Relaxed structures: I4/mmm Ba2ZrS4(001) on Fd-3m C(100)

1 cell of Ba2ZrS4(001) on 4 of C(100), with [100] along [011]; the film is strained by +1.5% and +1.5% in the plane and −0.6% along its normal. The learned potential PET-MAD placed the film on the substrate, for up to three pairs of terminations. DFT then relaxed up to 6 Å on each side of the interface, with the rest of the substrate held and the rest of the film rigid, and the same atoms of each slab alone.

The interface (6 Ba, 64 C, 8 H, 12 S and 3 Zr atoms), relaxed in r2SCAN+rVV10:
93
Lattice="5.0329 0 0 0 5.0329 0 0 0 50.4" pbc="T T F"
H 2.271 1.26 6.765
H 4.787 1.26 6.765
H 2.271 3.776 6.765
H 4.787 3.776 6.765
H 1.155 1.256 7.53
H 3.671 1.256 7.53
H 1.155 3.772 7.53
H 3.671 3.772 7.53
C 0.148 1.259 7.782
C 2.665 1.259 7.782
C 0.148 3.776 7.782
C 2.665 3.776 7.782
C 2.511 0.001 8.617
C 5.028 0.001 8.617
C 2.511 2.517 8.617
C 5.028 2.517 8.617
C 1.256 0 9.516
C 3.773 0 9.516
C 1.256 2.517 9.516
C 3.773 2.517 9.516
C 1.259 1.258 10.399
C 3.775 1.258 10.399
C 1.259 3.775 10.399
C 3.775 3.775 10.399
C 0 1.258 11.287
C 2.516 1.258 11.287
C 0 3.774 11.287
C 2.516 3.774 11.287
C 0 0 12.173
C 2.517 0 12.173
C 0 2.517 12.173
C 2.517 2.517 12.173
C 1.258 0 13.063
C 3.775 0 13.063
C 1.258 2.517 13.063
C 3.775 2.517 13.063
C 1.258 1.258 13.952
C 3.775 1.258 13.952
C 1.258 3.775 13.952
C 3.775 3.775 13.952
C 0 1.258 14.842
C 2.517 1.258 14.842
C 0 3.775 14.842
C 2.517 3.775 14.842
C 0 0 15.732
C 2.517 0 15.732
C 0 2.517 15.732
C 2.517 2.517 15.732
C 1.258 0 16.621
C 3.775 0 16.621
C 1.258 2.517 16.621
C 3.775 2.517 16.621
C 1.241 1.258 17.504
C 3.789 1.259 17.506
C 1.242 3.775 17.512
C 3.789 3.774 17.516
C 2.517 1.258 18.328
C 2.514 3.777 18.349
C 0.001 1.261 18.466
C 0.003 3.775 18.474
C 2.508 0.024 19.178
C 2.507 2.495 19.178
C 0.004 0.006 19.406
C 0.004 2.513 19.406
C 1.356 0.014 20.212
C 3.696 0.027 20.211
C 1.354 2.508 20.214
C 3.698 2.492 20.21
C 3.212 3.775 20.831
C 1.801 3.778 20.899
C 1.754 1.26 21.049
C 3.337 1.26 21.003
S 1.098 1.264 22.77
Ba 4.217 3.783 23.339
S 4.157 1.265 25.396
S 1.678 3.781 25.423
Zr 1.655 1.265 25.49
Ba 4.164 3.781 27.611
S 1.645 1.264 27.97
S 4.162 3.78 30.675
Ba 1.648 1.264 31.034
S 4.169 1.264 33.24
S 1.646 3.782 33.242
Zr 4.163 3.781 33.24
Ba 1.648 1.264 35.446
S 4.161 3.781 35.805
S 1.645 1.264 38.511
Ba 4.164 3.781 38.87
Zr 1.654 1.264 41.111
S 4.164 1.263 41.076
S 1.655 3.778 41.075
Ba 4.175 3.78 43.176
S 1.635 1.258 43.63

The strained slab of I4/mmm Ba2ZrS4(001) alone (6 Ba, 12 S and 3 Zr atoms), relaxed in r2SCAN+rVV10:
21
Lattice="5.0329 0 0 0 5.0329 0 0 0 34.56" pbc="T T F"
S 1.621 1.269 6.89
Ba 4.145 3.789 7.344
Zr 1.625 1.271 9.413
S 4.141 1.272 9.445
S 1.631 3.788 9.446
Ba 4.143 3.791 11.651
S 1.623 1.274 12.009
S 4.14 3.79 14.715
Ba 1.626 1.274 15.074
S 4.148 1.274 17.279
S 1.624 3.792 17.281
Zr 4.141 3.79 17.279
Ba 1.626 1.274 19.486
S 4.14 3.79 19.845
S 1.623 1.274 22.55
Ba 4.143 3.791 22.909
S 4.143 1.272 25.115
S 1.633 3.788 25.115
Zr 1.633 1.274 25.15
Ba 4.154 3.79 27.216
S 1.613 1.268 27.67
